Relaxed surfaces of Li5GeP3 (C2/c)

Miller indices refer to the conventional cell with roughly a = 13.0 Å, b = 5.9 Å, c = 8.3 Å, beta = 108.5°. A slab's termination, or an adsorbate's site, needn't be the most stable one. Unless it was free, the lattice is the bulk crystal's, which may come from another functional.

A (100) slab with H added as an adsorbate (Ge4HLi20P12), relaxed in RPBE with the first 24 atoms held:
37
Lattice="5.9272 0 0 0 8.4216 0 0 0 24.5093" pbc="T T F"
P 2.77 2.115 5.823
Li 4.342 4.109 5.772
P 3.157 6.326 5.823
Li 1.585 8.32 5.772
Li 4.305 0.111 6.027
Li 1.622 4.322 6.027
P 0.08 0.2 7.823
Ge 1.761 1.771 7.841
P 5.847 4.411 7.823
Ge 4.166 5.982 7.841
Li 4.516 2.259 7.877
Li 1.411 6.47 7.877
Li 4.41 0.082 9.882
P 2.803 2.14 9.851
Li 1.517 4.292 9.882
P 3.124 6.35 9.851
Li 4.424 4.15 9.975
Li 1.503 8.361 9.975
Li 1.461 2.117 12.034
Li 4.467 6.328 12.034
Li 4.48 1.975 12.127
Li 1.447 6.186 12.127
P 5.767 4.128 12.158
P 0.161 8.339 12.158
Li 4.381 8.338 13.971
Li 1.48 4.134 14.081
Ge 4.508 4.171 14.124
Ge 1.517 8.38 14.063
P 2.972 2.018 14.211
P 2.958 6.279 14.206
Li 1.268 2.242 15.976
Li 1.253 6.073 15.955
P 0.124 8.371 16.137
Li 4.517 2.005 16.16
P 5.669 4.16 16.159
Li 4.504 6.31 16.163
H 1.232 8.352 17.058

A (100) slab with H added as an adsorbate (Ge4HLi20P12), relaxed in RPBE with the first 24 atoms held:
37
Lattice="5.9272 0 0 0 8.4216 0 0 0 24.5093" pbc="T T F"
P 2.77 2.115 5.823
Li 4.342 4.109 5.772
P 3.157 6.326 5.823
Li 1.585 8.32 5.772
Li 4.305 0.111 6.027
Li 1.622 4.322 6.027
P 0.08 0.2 7.823
Ge 1.761 1.771 7.841
P 5.847 4.411 7.823
Ge 4.166 5.982 7.841
Li 4.516 2.259 7.877
Li 1.411 6.47 7.877
Li 4.41 0.082 9.882
P 2.803 2.14 9.851
Li 1.517 4.292 9.882
P 3.124 6.35 9.851
Li 4.424 4.15 9.975
Li 1.503 8.361 9.975
Li 1.461 2.117 12.034
Li 4.467 6.328 12.034
Li 4.48 1.975 12.127
Li 1.447 6.186 12.127
P 5.767 4.128 12.158
P 0.161 8.339 12.158
P 2.921 2.145 14.147
Li 4.527 8.236 14.107
Li 1.394 4.291 14.205
Ge 4.513 4.255 14.164
P 2.949 6.28 14.231
Ge 1.391 8.35 14.151
H 3.808 1.415 15.021
Li 1.247 2.229 16.001
P 0.185 0.004 16.181
P 5.679 4.222 16.2
Li 1.318 6.205 16.17
Li 4.548 6.423 16.175
Li 4.7 2.04 16.615

A (100) slab with S added as an adsorbate (Ge4Li20P12S), relaxed in RPBE with the first 24 atoms held:
37
Lattice="5.9272 0 0 0 8.4216 0 0 0 24.5093" pbc="T T F"
P 2.77 2.115 5.823
Li 4.342 4.109 5.772
P 3.157 6.326 5.823
Li 1.585 8.32 5.772
Li 4.305 0.111 6.027
Li 1.622 4.322 6.027
P 0.08 0.2 7.823
Ge 1.761 1.771 7.841
P 5.847 4.411 7.823
Ge 4.166 5.982 7.841
Li 4.516 2.259 7.877
Li 1.411 6.47 7.877
Li 4.41 0.082 9.882
P 2.803 2.14 9.851
Li 1.517 4.292 9.882
P 3.124 6.35 9.851
Li 4.424 4.15 9.975
Li 1.503 8.361 9.975
Li 1.461 2.117 12.034
Li 4.467 6.328 12.034
Li 4.48 1.975 12.127
Li 1.447 6.186 12.127
P 5.767 4.128 12.158
P 0.161 8.339 12.158
Li 4.305 8.212 13.999
Ge 1.335 0.221 14.092
P 2.943 1.856 14.17
Li 1.568 4.002 14.182
Ge 4.785 4.547 14.2
P 3.039 6.078 14.218
Li 4.513 1.91 16.111
P 0.251 8.289 16.136
P 5.742 4.13 16.216
Li 1.48 6.13 16.265
Li 1.468 2.099 16.36
Li 4.469 6.368 16.387
S 1.874 8.347 17.507
